Relaxed structures: La2Fe2P2N

Films of La2Fe2P2N with (110) faces were cut to different thicknesses. Each has the bulk's composition, and bare surfaces. Indices refer to the conventional cell of the ordered crystal (C2/m). The in-plane lattice was held at the bulk's, and all atoms relaxed.

La2Fe2P2N (C2/m), relaxed in PBEsol:
{"group": "C2/m", "cell": {"a": 10.743, "b": 3.767, "c": 6.793, "beta": 125.17}, "sites": [["Fe", "4i", 0.1893, 0, 0.0685], ["La", "4i", 0.0577, 0.5, 0.3051], ["N", "2a", 0, 0, 0], ["P", "4i", 0.192, 0, 0.7447]]}

The (110) surface of La2Fe2P2N (C2/m), 3.5 Å film, relaxed in r2SCAN:
7
Lattice="5.7562 -0.038 0 -2.057 5.7977 0 0 0 16.0617" pbc="T T F"
La 1.43 1.412 6.889
P 4.139 0.58 7.03
Fe 0.883 4.713 7.771
N -0.791 4.969 8.031
Fe 3.291 5.187 8.291
P 2.092 3.522 9.032
La -0.955 2.728 9.172

The (110) surface of La2Fe2P2N (C2/m), 3.5 Å film, relaxed in PBEsol:
7
Lattice="5.6921 -0.0014 0 -1.9979 5.7014 0 0 0 16.0617" pbc="T T F"
La 1.403 1.429 6.887
P 4.089 0.628 7.031
Fe 0.91 4.644 7.753
N -0.751 4.893 8.031
Fe 3.279 5.14 8.308
P 2.099 3.454 9.03
La -0.907 2.655 9.175

The (110) surface of La2Fe2P2N (C2/m), 6.9 Å film, relaxed in r2SCAN:
14
Lattice="5.7562 -0.038 0 -2.057 5.7977 0 0 0 19.5237" pbc="T T F"
La 1.328 1.372 6.726
P 4.168 0.74 7.25
Fe 0.9 4.8 7.666
N -0.775 5.053 7.985
Fe 3.302 5.221 8.56
P 2.057 3.361 8.789
La -0.788 2.86 9.379
La 2.529 0.452 10.145
P 3.383 5.711 10.735
Fe 2.138 3.851 10.963
N 0.459 4.057 11.539
Fe -1.217 4.31 11.858
P 3.329 2.534 12.274
La 0.412 1.94 12.797

The (110) surface of La2Fe2P2N (C2/m), 6.9 Å film, relaxed in PBEsol:
14
Lattice="5.6921 -0.0014 0 -1.9979 5.7014 0 0 0 19.5237" pbc="T T F"
La 1.245 1.372 6.752
P 4.069 0.798 7.307
Fe 0.889 4.731 7.662
N -0.785 4.944 7.971
Fe 3.267 5.164 8.586
P 2.049 3.3 8.786
La -0.755 2.804 9.425
La 2.497 0.471 10.099
P 3.388 5.676 10.738
Fe 2.169 3.811 10.938
N 0.529 4.033 11.553
Fe -1.145 4.245 11.862
P 3.365 2.476 12.216
La 0.497 1.904 12.772

The (110) surface of La2Fe2P2N (C2/m), 10.4 Å film, relaxed in r2SCAN:
21
Lattice="5.7562 -0.038 0 -2.057 5.7977 0 0 0 22.9856" pbc="T T F"
La 1.3 1.312 6.684
P 4.195 0.738 7.28
Fe 0.91 4.794 7.659
N -0.772 5.031 7.987
Fe 3.309 5.183 8.606
P 2.075 3.309 8.704
La -0.741 2.889 9.446
La 2.489 0.504 10.053
P 3.394 5.707 10.77
Fe 2.15 3.868 10.87
N 0.475 4.141 11.493
Fe -1.201 4.413 12.115
P 3.312 2.536 12.216
La 0.517 1.98 12.933
La 1.69 5.392 13.54
P -1.126 4.972 14.281
Fe 3.397 3.06 14.379
N 1.721 3.251 14.999
Fe 0.039 3.488 15.326
P 4.567 1.708 15.705
La 1.707 1.172 16.301

The (110) surface of La2Fe2P2N (C2/m), 10.4 Å film, relaxed in PBEsol:
21
Lattice="5.6921 -0.0014 0 -1.9979 5.7014 0 0 0 22.9856" pbc="T T F"
La 1.218 1.338 6.724
P 4.086 0.815 7.342
Fe 0.894 4.745 7.667
N -0.784 4.946 7.988
Fe 3.268 5.153 8.628
P 2.065 3.272 8.716
La -0.717 2.846 9.488
La 2.438 0.527 10.048
P 3.376 5.677 10.784
Fe 2.151 3.83 10.867
N 0.495 4.084 11.493
Fe -1.16 4.338 12.119
P 3.307 2.49 12.202
La 0.55 1.94 12.938
La 1.708 5.323 13.498
P -1.074 4.896 14.269
Fe 3.415 3.014 14.357
N 1.775 3.222 14.998
Fe 0.097 3.423 15.319
P 4.594 1.65 15.643
La 1.771 1.128 16.261
